Relaxed structures from a DFT study of the aqueous cleavage of the Ge-Ge bond of GeF3-GeH3 (a cluster model of germanium) by HF; 3 further explicit waters

They can include metastable forms and fragments. Learned potentials proposed many of the starting structures.

The reactants' complex (4 F, 2 Ge, 10 H and 3 O atoms, singlet), relaxed in B3LYP-D4 in a continuum of water:
19
pbc="F F F"
F -0.758 3.311 0.255
Ge 0.264 1.989 -0.329
F 1.527 3.043 -1.05
F 1.21 1.58 1.128
Ge -0.395 0.319 -2.01
F -1.055 -3.327 -0.671
O -0.314 -1.872 1.129
O -1.429 0.668 1.125
O 2.289 -1.05 1.01
H -1.819 -0.098 -1.654
H -0.276 1.078 -3.334
H 0.647 -0.786 -1.841
H 2.687 -1.169 0.133
H -1.475 1.032 2.024
H -0.774 -1 1.122
H -2.335 0.729 0.78
H -0.743 -2.705 0.062
H 2.1 -0.095 1.067
H 0.648 -1.647 1.055

The products' complex (4 F, 2 Ge, 10 H and 3 O atoms, singlet), relaxed in B3LYP-D4 in a continuum of water:
19
pbc="F F F"
F -0.487 3.461 -1.623
Ge -0.607 1.756 -1.172
F 1.215 1.696 -1.037
F -2.409 1.82 -1.345
Ge -1.371 -2.264 -0.095
F -0.514 0.598 -2.504
O 0.955 -0.072 1.914
O 2.682 -0.244 0.132
O -0.733 1.293 0.56
H -1.75 -3.7 -0.503
H -2.448 -1.287 -0.593
H -1.278 -2.185 1.441
H 0.568 -0.943 2.119
H 1.747 -0.213 1.218
H 0.243 0.465 1.402
H 2.297 0.461 -0.436
H 3.559 0.077 0.397
H -1.659 1.177 0.831
H -0.01 -1.898 -0.706

An intermediate (4 F, 2 Ge, 10 H and 3 O atoms, singlet), relaxed in B3LYP-D4 in a continuum of water:
19
pbc="F F F"
F 0.168 3.008 -0.343
Ge -0.22 1.252 -0.786
F -1.169 1.126 0.743
F 1.486 0.828 -0.386
Ge -1.141 1.61 -3.019
F -0.507 -0.673 -0.957
O -1.288 -0.857 2.67
O 2.495 -1.174 1.239
O 0.145 -2.149 0.987
H -2.582 1.085 -2.974
H -1.083 3.111 -3.325
H -0.272 0.789 -3.978
H 2.336 -0.41 0.646
H -0.837 -0.61 3.494
H -1.316 -0.039 2.132
H 3.208 -1.683 0.82
H 1.121 -1.858 1.133
H -0.143 -1.637 0.159
H -0.402 -1.72 1.745

An intermediate (4 F, 2 Ge, 10 H and 3 O atoms, singlet), relaxed in B3LYP-D4 in a continuum of water:
19
pbc="F F F"
F 0.709 0.92 -0.375
Ge 0.198 -0.934 0.114
F -0.175 -2.598 0.837
F -1.597 -0.559 -0.191
Ge 0.895 -1.64 -2.122
F 0.084 -0.243 1.781
O -0.538 2.823 0.571
O 2.34 -1.158 0.836
O -2.702 1.63 0.857
H -0.001 -0.911 -3.137
H 0.725 -3.163 -2.256
H 2.366 -1.248 -2.336
H -3.411 1.971 0.288
H 2.79 -1.955 0.507
H -1.499 2.393 0.726
H 2.378 -1.221 1.806
H -0.171 3.076 1.437
H -2.43 0.764 0.465
H 0.04 2.054 0.191

An intermediate (4 F, 2 Ge, 10 H and 3 O atoms, singlet), relaxed in B3LYP-D4 in a continuum of water:
19
pbc="F F F"
F 1.798 -0.993 0.18
Ge 1.315 0.345 1.278
F 2.837 1.187 1.647
F 1.497 -0.745 2.736
Ge -0.967 1.152 1.66
F -0.472 1.081 -2.275
O -1.876 -0.693 -1.52
O -0.301 -2.63 -0.611
O 1.476 1.573 -0.549
H -1.841 -0.103 1.57
H -1.288 2.188 0.583
H -0.931 1.738 3.075
H -1.093 0.308 -1.932
H -2.411 -0.402 -0.763
H -1.306 -1.444 -1.178
H 0.521 -2.164 -0.362
H -0.04 -3.258 -1.303
H 2.319 1.469 -1.022
H 0.763 1.393 -1.215
